Relaxed surfaces of ZnGeInAs3 (C2221)

Miller indices refer to the conventional cell with roughly a = 5.8 Å, b = 17.3 Å, c = 5.8 Å. A slab's termination, or an adsorbate's site, needn't be the most stable one. Unless it was free, the lattice is the bulk crystal's, which may come from another functional.

A (130) slab with N added as an adsorbate (12 As, 4 Ge, 4 In, 1 N and 4 Zn atoms, net moment 1 μB), relaxed in RPBE with the first 12 atoms held:
25
Lattice="5.9414 0 0 0 12.6179 0 0 0 20.9042" pbc="T T F"
As 2.794 5.133 5.706
As 2.913 1.152 5.808
As 3.235 9.67 5.895
In 1.747 7.525 6.478
Ge 1.729 3.083 6.572
Zn 1.828 11.643 6.564
In 4.349 5.306 7.943
Zn 4.257 1.019 7.976
Ge 4.306 9.596 8.132
As 5.809 3.062 8.159
As 5.828 11.621 8.161
As 5.769 7.554 8.308
As 2.787 1.021 10.076
As 2.907 9.554 10.224
Ge 1.385 11.581 10.24
As 2.817 5.432 10.285
Zn 1.361 7.544 10.369
In 1.272 3.24 10.515
Zn 4.932 9.665 11.672
N 5.932 7.957 11.826
In 4.672 0.901 11.913
Ge 4.125 5.069 12.391
As 0.358 11.509 12.509
As 5.72 3.177 12.781
As 5.91 6.666 13.02

A (130) slab with N added as an adsorbate (12 As, 4 Ge, 4 In, 1 N and 4 Zn atoms, net moment 1 μB), relaxed in RPBE with the first 12 atoms held:
25
Lattice="5.9414 0 0 0 12.6179 0 0 0 20.9042" pbc="T T F"
As 2.794 5.133 5.706
As 2.913 1.152 5.808
As 3.235 9.67 5.895
In 1.747 7.525 6.478
Ge 1.729 3.083 6.572
Zn 1.828 11.643 6.564
In 4.349 5.306 7.943
Zn 4.257 1.019 7.976
Ge 4.306 9.596 8.132
As 5.809 3.062 8.159
As 5.828 11.621 8.161
As 5.769 7.554 8.308
As 2.796 0.998 10.089
As 2.882 9.497 10.227
Ge 1.399 11.532 10.241
As 2.831 5.49 10.288
Zn 1.246 7.512 10.419
In 1.331 3.249 10.506
In 4.818 0.763 11.755
Zn 4.838 9.544 11.782
N 5.755 2.719 11.974
Ge 4.421 5.698 12.185
As 0.382 11.394 12.514
As 5.915 7.481 12.622
As 5.025 3.581 13.392

A (130) slab (12 As, 4 Ge, 4 In and 4 Zn atoms), relaxed in RPBE with the first 12 atoms held:
24
Lattice="5.9414 0 0 0 12.6179 0 0 0 20.9042" pbc="T T F"
As 2.794 5.133 5.706
As 2.913 1.152 5.808
As 3.235 9.67 5.895
In 1.747 7.525 6.478
Ge 1.729 3.083 6.572
Zn 1.828 11.643 6.564
In 4.349 5.306 7.943
Zn 4.257 1.019 7.976
Ge 4.306 9.596 8.132
As 5.809 3.062 8.159
As 5.828 11.621 8.161
As 5.769 7.554 8.308
As 2.797 0.965 10.093
As 2.839 5.456 10.247
As 2.861 9.512 10.245
Ge 1.34 11.535 10.269
Zn 1.288 7.501 10.429
In 1.378 3.214 10.46
Ge 4.702 5.429 11.832
Zn 4.805 9.494 11.843
In 4.727 0.994 11.908
As 0.269 11.467 12.508
As 5.88 7.363 12.594
As 5.764 3.38 12.701

A (101) slab with N added as an adsorbate (24 As, 8 Ge, 8 In, 1 N and 8 Zn atoms, net moment 1 μB), relaxed in RPBE with the first 24 atoms held:
49
Lattice="8.4176 0 0 0 17.8001 0 0 0 20.7404" pbc="T T F"
As 5.269 15.085 5.545
As 0.964 2.825 5.642
As 5.351 2.727 5.695
As 1.124 8.84 5.661
As 5.163 8.914 5.867
As 1.102 15.093 5.865
Zn 3.105 1.725 6.418
Zn 7.4 7.775 6.423
In 3.29 13.643 6.421
In 7.292 13.698 6.414
Ge 7.415 1.654 6.499
Ge 3.061 7.701 6.504
Zn 5.256 16.201 7.82
In 5.283 4.301 7.894
Zn 1.13 10.121 7.867
In 1.017 4.23 7.97
Ge 5.269 10.191 8.014
As 7.41 11.553 7.998
As 7.381 5.957 8.113
As 3.186 11.604 8.122
Ge 1.102 16.279 8.051
As 3.196 17.701 8.109
As 3.129 5.905 8.177
As 7.366 17.651 8.168
As 5.299 14.83 10.025
As 5.215 2.72 10.123
As 1.059 8.759 10.075
As 5.236 8.805 10.131
As 1.044 14.829 10.12
Ge 7.331 7.387 10.18
Ge 3.157 1.268 10.252
Zn 7.31 1.279 10.302
As 1.029 2.641 10.261
In 7.369 13.125 10.278
In 3.184 13.198 10.339
Zn 3.169 7.309 10.428
N 6.78 17.746 11.641
Ge 1.011 10.564 11.74
In 1.136 4.798 11.824
In 5.128 4.765 11.811
Zn 5.316 10.621 11.829
Ge 5.346 16.496 11.883
Zn 1.334 16.403 12.001
As 7.327 6.199 12.361
As 3.298 0.064 12.464
As 3.075 11.629 12.546
As 7.456 11.721 12.605
As 3.149 6.191 12.71
As 7.434 16.901 13.173

A (101) slab with N added as an adsorbate (24 As, 8 Ge, 8 In, 1 N and 8 Zn atoms, net moment 1 μB), relaxed in RPBE with the first 24 atoms held:
49
Lattice="8.4176 0 0 0 17.8001 0 0 0 20.7404" pbc="T T F"
As 5.269 15.085 5.545
As 0.964 2.825 5.642
As 5.351 2.727 5.695
As 1.124 8.84 5.661
As 5.163 8.914 5.867
As 1.102 15.093 5.865
Zn 3.105 1.725 6.418
Zn 7.4 7.775 6.423
In 3.29 13.643 6.421
In 7.292 13.698 6.414
Ge 7.415 1.654 6.499
Ge 3.061 7.701 6.504
Zn 5.256 16.201 7.82
In 5.283 4.301 7.894
Zn 1.13 10.121 7.867
In 1.017 4.23 7.97
Ge 5.269 10.191 8.014
As 7.41 11.553 7.998
As 7.381 5.957 8.113
As 3.186 11.604 8.122
Ge 1.102 16.279 8.051
As 3.196 17.701 8.109
As 3.129 5.905 8.177
As 7.366 17.651 8.168
As 0.97 8.639 9.978
As 5.407 14.862 10.035
As 5.239 2.699 10.113
As 1.154 14.85 10.119
Ge 3.159 1.294 10.214
As 1.019 2.649 10.238
Ge 7.263 7.32 10.179
As 5.219 8.808 10.151
In 7.497 13.171 10.233
Zn 7.306 1.212 10.381
In 3.293 13.23 10.378
Zn 3.116 7.299 10.48
Ge 0.864 10.294 11.747
Ge 5.429 16.634 11.718
In 5.104 4.717 11.829
In 1.117 4.782 11.834
Zn 5.715 10.581 11.799
Zn 1.079 16.669 11.807
As 3.31 0.023 12.357
As 7.296 6.171 12.372
N 2.511 10.323 12.455
As 7.647 11.832 12.614
As 7.37 17.74 12.595
As 3.136 6.156 12.739
As 3.611 11.743 12.654

A (101) slab with N added as an adsorbate (24 As, 8 Ge, 8 In, 1 N and 8 Zn atoms), relaxed in RPBE with the first 24 atoms held:
49
Lattice="8.4176 0 0 0 17.8001 0 0 0 20.7404" pbc="T T F"
As 5.269 15.085 5.545
As 0.964 2.825 5.642
As 5.351 2.727 5.695
As 1.124 8.84 5.661
As 5.163 8.914 5.867
As 1.102 15.093 5.865
Zn 3.105 1.725 6.418
Zn 7.4 7.775 6.423
In 3.29 13.643 6.421
In 7.292 13.698 6.414
Ge 7.415 1.654 6.499
Ge 3.061 7.701 6.504
Zn 5.256 16.201 7.82
In 5.283 4.301 7.894
Zn 1.13 10.121 7.867
In 1.017 4.23 7.97
Ge 5.269 10.191 8.014
As 7.41 11.553 7.998
As 7.381 5.957 8.113
As 3.186 11.604 8.122
Ge 1.102 16.279 8.051
As 3.196 17.701 8.109
As 3.129 5.905 8.177
As 7.366 17.651 8.168
As 5.102 2.669 10.118
As 1.071 8.751 10.067
As 5.242 8.804 10.134
As 1.336 14.823 10.093
As 5.47 14.833 10.061
Ge 3.042 1.212 10.247
As 0.912 2.603 10.224
Ge 7.327 7.381 10.174
In 3.454 13.097 10.349
In 7.538 13.131 10.316
Zn 7.144 1.227 10.374
Zn 3.17 7.301 10.423
N 1.46 15.993 11.583
Ge 1.08 10.549 11.734
In 5.09 4.748 11.785
In 1.089 4.764 11.77
Zn 5.397 10.599 11.846
Ge 5.06 16.193 12.094
As 2.793 17.215 12.144
Zn 8.301 16.831 12.182
As 7.293 6.183 12.345
As 3.15 11.611 12.573
As 7.537 11.699 12.629
As 6.454 0.314 12.696
As 3.1 6.157 12.686

A (101) slab (24 As, 8 Ge, 8 In and 8 Zn atoms), relaxed in RPBE with the first 24 atoms held:
48
Lattice="8.4176 0 0 0 17.8001 0 0 0 20.7404" pbc="T T F"
As 5.269 15.085 5.545
As 0.964 2.825 5.642
As 5.351 2.727 5.695
As 1.124 8.84 5.661
As 5.163 8.914 5.867
As 1.102 15.093 5.865
Zn 3.105 1.725 6.418
Zn 7.4 7.775 6.423
In 3.29 13.643 6.421
In 7.292 13.698 6.414
Ge 7.415 1.654 6.499
Ge 3.061 7.701 6.504
Zn 5.256 16.201 7.82
In 5.283 4.301 7.894
Zn 1.13 10.121 7.867
In 1.017 4.23 7.97
Ge 5.269 10.191 8.014
As 7.41 11.553 7.998
As 7.381 5.957 8.113
As 3.186 11.604 8.122
Ge 1.102 16.279 8.051
As 3.196 17.701 8.109
As 3.129 5.905 8.177
As 7.366 17.651 8.168
As 5.228 2.703 10.115
As 1.062 8.753 10.076
As 5.24 8.803 10.128
As 5.306 14.808 10.065
As 1.058 14.857 10.127
Ge 3.146 1.296 10.218
As 1.01 2.651 10.239
Ge 7.333 7.385 10.181
In 7.417 13.138 10.266
In 3.154 13.201 10.344
Zn 7.284 1.221 10.375
Zn 3.176 7.305 10.429
Ge 1.013 10.56 11.738
Ge 5.365 16.61 11.733
In 5.144 4.747 11.813
In 1.137 4.799 11.818
Zn 5.325 10.625 11.82
Zn 1.032 16.675 11.815
As 3.262 0.024 12.361
As 7.332 6.199 12.363
As 3.082 11.622 12.541
As 7.463 11.727 12.596
As 7.31 17.734 12.578
As 3.162 6.176 12.703
